Relaxed structures from a DFT study of the etch step *MoOCl3 + *Cl → MoOCl4(g) (the Mo is an adatom, and takes Cl from the terrace) on Mo(110) with 0.9 Cl per nm² on its terrace

They can include metastable forms and reference structures, such as a clean host or a free molecule. Learned potentials proposed many of the starting structures, and made any amorphous part.

A slab (Cl4Mo65O), relaxed in r2SCAN+rVV10 with the first 32 atoms held:
70
Lattice="10.8912 0 0 -3.6304 10.2683 0 0 0 22.5" pbc="T T F"
Mo 0.908 1.284 6
Mo 3.63 1.284 6
Mo 6.353 1.284 6
Mo 9.076 1.284 6
Mo 0 3.851 6
Mo 2.723 3.851 6
Mo 5.446 3.851 6
Mo 8.168 3.851 6
Mo -0.908 6.418 6
Mo 1.815 6.418 6
Mo 4.538 6.418 6
Mo 7.261 6.418 6
Mo -1.815 8.985 6
Mo 0.908 8.985 6
Mo 3.63 8.985 6
Mo 6.353 8.985 6
Mo 0 0 8.223
Mo 2.723 0 8.223
Mo 5.446 0 8.223
Mo 8.168 0 8.223
Mo -0.908 2.567 8.223
Mo 1.815 2.567 8.223
Mo 4.538 2.567 8.223
Mo 7.261 2.567 8.223
Mo -1.815 5.134 8.223
Mo 0.908 5.134 8.223
Mo 3.63 5.134 8.223
Mo 6.353 5.134 8.223
Mo -2.723 7.701 8.223
Mo 0 7.701 8.223
Mo 2.723 7.701 8.223
Mo 5.446 7.701 8.223
Mo -0.012 3.843 10.44
Mo 2.713 3.839 10.442
Mo 8.161 3.844 10.433
Mo -0.906 6.381 10.434
Mo -1.826 8.994 10.449
Mo 0.933 8.989 10.442
Mo 3.655 8.99 10.426
Mo 6.352 9.001 10.43
Mo 0.917 1.273 10.454
Mo 3.622 1.295 10.452
Mo 6.36 1.291 10.458
Mo 9.078 1.289 10.457
Mo 5.441 3.861 10.465
Mo 1.82 6.441 10.465
Mo 4.516 6.436 10.498
Mo 7.268 6.411 10.488
Mo 9.959 2.567 12.536
Mo 8.134 7.734 12.525
Mo 1.846 10.261 12.533
Mo 1.854 2.532 12.622
Mo 4.558 2.553 12.576
Mo 7.244 2.569 12.586
Mo 0.905 5.125 12.572
Mo 3.65 5.087 12.633
Mo 6.46 5.06 12.62
Mo -0.039 7.738 12.564
Mo 5.365 7.739 12.641
Mo 4.544 10.219 12.582
Mo 7.228 10.252 12.582
Mo 2.673 0.031 12.652
Mo 9.073 5.134 12.763
Mo 2.705 7.752 12.927
Cl 5.22 6.022 14.518
Mo 0.56 6.537 14.606
O 2.275 7.463 14.723
Cl 1.859 4.313 14.751
Cl -0.48 8.867 14.834
Cl -1.57 5.412 15.247

A slab (Cl4Mo65O), relaxed in r2SCAN+rVV10 with the first 32 atoms held:
70
Lattice="10.8912 0 0 -3.6304 10.2683 0 0 0 22.5" pbc="T T F"
Mo 0.908 1.284 6
Mo 3.63 1.284 6
Mo 6.353 1.284 6
Mo 9.076 1.284 6
Mo 0 3.851 6
Mo 2.723 3.851 6
Mo 5.446 3.851 6
Mo 8.168 3.851 6
Mo -0.908 6.418 6
Mo 1.815 6.418 6
Mo 4.538 6.418 6
Mo 7.261 6.418 6
Mo -1.815 8.985 6
Mo 0.908 8.985 6
Mo 3.63 8.985 6
Mo 6.353 8.985 6
Mo 0 0 8.223
Mo 2.723 0 8.223
Mo 5.446 0 8.223
Mo 8.168 0 8.223
Mo -0.908 2.567 8.223
Mo 1.815 2.567 8.223
Mo 4.538 2.567 8.223
Mo 7.261 2.567 8.223
Mo -1.815 5.134 8.223
Mo 0.908 5.134 8.223
Mo 3.63 5.134 8.223
Mo 6.353 5.134 8.223
Mo -2.723 7.701 8.223
Mo 0 7.701 8.223
Mo 2.723 7.701 8.223
Mo 5.446 7.701 8.223
Mo 3.637 1.302 10.435
Mo -0.03 3.829 10.41
Mo 8.158 3.847 10.441
Mo 2.716 3.85 10.444
Mo -1.821 8.991 10.447
Mo 0.915 9.005 10.428
Mo 6.352 8.994 10.431
Mo 0.914 1.28 10.455
Mo 6.357 1.295 10.456
Mo 9.07 1.276 10.457
Mo 5.435 3.872 10.468
Mo -0.911 6.402 10.456
Mo 1.816 6.421 10.475
Mo 4.525 6.421 10.512
Mo 7.259 6.411 10.48
Mo 3.646 8.98 10.451
Mo 2.702 0.037 12.619
Mo 5.451 0.008 12.551
Mo 10.838 0.022 12.579
Mo 1.829 2.496 12.571
Mo -0.909 2.582 12.552
Mo 4.52 2.603 12.584
Mo 7.243 2.576 12.577
Mo 0.922 5.049 12.581
Mo 6.442 5.091 12.612
Mo -0.013 7.73 12.612
Mo 5.429 7.727 12.644
Mo 8.135 7.781 12.577
Mo 4.57 10.265 12.576
Mo -1.801 5.124 12.717
Mo 2.706 7.844 12.691
Mo 3.623 5.072 12.774
O 2.113 5.324 14.177
Cl 5.254 6.043 14.552
Mo 0.559 6.557 14.609
Cl -1.244 8.584 14.684
Cl -1.356 5.186 15.199
Cl 2.365 8.1 15.157

A slab (Cl4Mo65O), relaxed in r2SCAN+rVV10 with the first 32 atoms held:
70
Lattice="10.8912 0 0 -3.6304 10.2683 0 0 0 22.5" pbc="T T F"
Mo 0.908 1.284 6
Mo 3.63 1.284 6
Mo 6.353 1.284 6
Mo 9.076 1.284 6
Mo 0 3.851 6
Mo 2.723 3.851 6
Mo 5.446 3.851 6
Mo 8.168 3.851 6
Mo -0.908 6.418 6
Mo 1.815 6.418 6
Mo 4.538 6.418 6
Mo 7.261 6.418 6
Mo -1.815 8.985 6
Mo 0.908 8.985 6
Mo 3.63 8.985 6
Mo 6.353 8.985 6
Mo 0 0 8.223
Mo 2.723 0 8.223
Mo 5.446 0 8.223
Mo 8.168 0 8.223
Mo -0.908 2.567 8.223
Mo 1.815 2.567 8.223
Mo 4.538 2.567 8.223
Mo 7.261 2.567 8.223
Mo -1.815 5.134 8.223
Mo 0.908 5.134 8.223
Mo 3.63 5.134 8.223
Mo 6.353 5.134 8.223
Mo -2.723 7.701 8.223
Mo 0 7.701 8.223
Mo 2.723 7.701 8.223
Mo 5.446 7.701 8.223
Mo 0.931 1.269 10.424
Mo 6.354 1.295 10.431
Mo -0.005 3.829 10.448
Mo -0.907 6.422 10.449
Mo 4.527 6.419 10.431
Mo -1.811 8.986 10.449
Mo 3.644 9.02 10.432
Mo 3.642 1.274 10.472
Mo 9.095 1.28 10.475
Mo 2.695 3.834 10.468
Mo 5.445 3.857 10.46
Mo 8.152 3.863 10.455
Mo 1.825 6.393 10.46
Mo 7.253 6.416 10.453
Mo 0.922 8.985 10.461
Mo 6.354 8.982 10.472
Mo -0.887 2.567 12.544
Mo 0.064 0.008 12.634
Mo 2.7 0.019 12.58
Mo 8.126 0.083 12.57
Mo 4.641 2.464 12.565
Mo 7.263 2.572 12.591
Mo 6.329 5.132 12.641
Mo 9.061 5.138 12.587
Mo -2.677 7.688 12.564
Mo -0.05 7.677 12.609
Mo 2.75 7.749 12.606
Mo 5.489 7.682 12.596
Mo 1.837 2.565 12.687
Mo 0.864 5.11 12.659
Mo 3.663 5.091 12.667
Mo 1.824 10.225 12.711
O 2.208 4.202 13.974
Mo 2.304 6.29 14.517
Cl 5.806 9.416 14.495
Cl -0.135 6.228 14.837
Cl 4.728 5.705 14.953
Cl 2.337 8.803 14.971

A slab (Cl4Mo65O), relaxed in r2SCAN+rVV10 with the first 32 atoms held:
70
Lattice="10.8912 0 0 -3.6304 10.2683 0 0 0 22.5" pbc="T T F"
Mo 0.908 1.284 6
Mo 3.63 1.284 6
Mo 6.353 1.284 6
Mo 9.076 1.284 6
Mo 0 3.851 6
Mo 2.723 3.851 6
Mo 5.446 3.851 6
Mo 8.168 3.851 6
Mo -0.908 6.418 6
Mo 1.815 6.418 6
Mo 4.538 6.418 6
Mo 7.261 6.418 6
Mo -1.815 8.985 6
Mo 0.908 8.985 6
Mo 3.63 8.985 6
Mo 6.353 8.985 6
Mo 0 0 8.223
Mo 2.723 0 8.223
Mo 5.446 0 8.223
Mo 8.168 0 8.223
Mo -0.908 2.567 8.223
Mo 1.815 2.567 8.223
Mo 4.538 2.567 8.223
Mo 7.261 2.567 8.223
Mo -1.815 5.134 8.223
Mo 0.908 5.134 8.223
Mo 3.63 5.134 8.223
Mo 6.353 5.134 8.223
Mo -2.723 7.701 8.223
Mo 0 7.701 8.223
Mo 2.723 7.701 8.223
Mo 5.446 7.701 8.223
Mo 0.891 1.255 10.446
Mo 3.606 1.283 10.45
Mo 9.059 1.28 10.431
Mo 1.828 6.433 10.433
Mo 4.561 6.448 10.429
Mo 7.286 6.405 10.436
Mo -1.815 8.957 10.429
Mo 3.62 9.009 10.439
Mo 6.334 1.293 10.463
Mo 0.02 3.836 10.49
Mo 2.726 3.835 10.487
Mo 5.444 3.873 10.46
Mo 8.174 3.852 10.468
Mo -0.892 6.405 10.463
Mo 0.904 8.985 10.454
Mo 6.357 8.981 10.462
Mo 5.482 7.721 12.524
Mo 7.263 10.246 12.545
Mo 8.161 0.004 12.591
Mo 7.348 2.507 12.572
Mo 9.956 2.549 12.64
Mo 8.988 5.164 12.593
Mo 3.675 5.258 12.577
Mo -2.709 7.671 12.596
Mo -0.02 7.681 12.566
Mo 2.676 7.711 12.635
Mo -0.897 10.251 12.612
Mo 1.861 10.267 12.572
Mo 1.772 2.474 12.681
Mo 4.499 2.618 12.714
Mo 0.949 5.058 12.679
Mo 6.372 5.098 12.683
O 4.935 4.274 13.976
Mo 2.903 3.903 14.554
Cl 3.241 1.373 14.731
Cl 0.358 3.549 14.704
Cl 2.916 6.443 14.822
Cl 3.16 3.877 16.897

A slab (Cl4Mo65O), relaxed in r2SCAN+rVV10 with the first 32 atoms held:
70
Lattice="10.8912 0 0 -3.6304 10.2683 0 0 0 22.5" pbc="T T F"
Mo 0.908 1.284 6
Mo 3.63 1.284 6
Mo 6.353 1.284 6
Mo 9.076 1.284 6
Mo 0 3.851 6
Mo 2.723 3.851 6
Mo 5.446 3.851 6
Mo 8.168 3.851 6
Mo -0.908 6.418 6
Mo 1.815 6.418 6
Mo 4.538 6.418 6
Mo 7.261 6.418 6
Mo -1.815 8.985 6
Mo 0.908 8.985 6
Mo 3.63 8.985 6
Mo 6.353 8.985 6
Mo 0 0 8.223
Mo 2.723 0 8.223
Mo 5.446 0 8.223
Mo 8.168 0 8.223
Mo -0.908 2.567 8.223
Mo 1.815 2.567 8.223
Mo 4.538 2.567 8.223
Mo 7.261 2.567 8.223
Mo -1.815 5.134 8.223
Mo 0.908 5.134 8.223
Mo 3.63 5.134 8.223
Mo 6.353 5.134 8.223
Mo -2.723 7.701 8.223
Mo 0 7.701 8.223
Mo 2.723 7.701 8.223
Mo 5.446 7.701 8.223
Mo 0.919 1.258 10.44
Mo 6.353 1.311 10.427
Mo -0.023 3.821 10.429
Mo 2.709 3.836 10.434
Mo 8.143 3.861 10.435
Mo 0.931 8.986 10.449
Mo 3.647 9.014 10.444
Mo 6.37 8.988 10.431
Mo 3.634 1.282 10.457
Mo 9.073 1.287 10.461
Mo 5.429 3.863 10.464
Mo -0.906 6.392 10.46
Mo 1.812 6.432 10.486
Mo 4.518 6.432 10.49
Mo 7.256 6.417 10.468
Mo -1.795 8.976 10.465
Mo 8.165 0.025 12.546
Mo 9.948 2.548 12.525
Mo 2.679 0.002 12.579
Mo 5.441 0.017 12.615
Mo 1.861 2.558 12.632
Mo 4.564 2.588 12.565
Mo 7.249 2.596 12.596
Mo 0.861 5.013 12.581
Mo 6.442 5.106 12.591
Mo 5.476 7.72 12.64
Mo 8.081 7.76 12.573
Mo -3.622 10.265 12.591
Mo 3.583 5.215 12.685
Mo 9.059 5.169 12.681
Mo 0.037 7.651 12.71
Mo 2.766 7.796 12.673
O -0.402 5.995 13.977
Mo 1.628 6.387 14.552
Cl 4.171 6.745 14.702
Cl 1.218 8.914 14.727
Cl 1.671 3.849 14.816
Cl 1.374 6.41 16.896
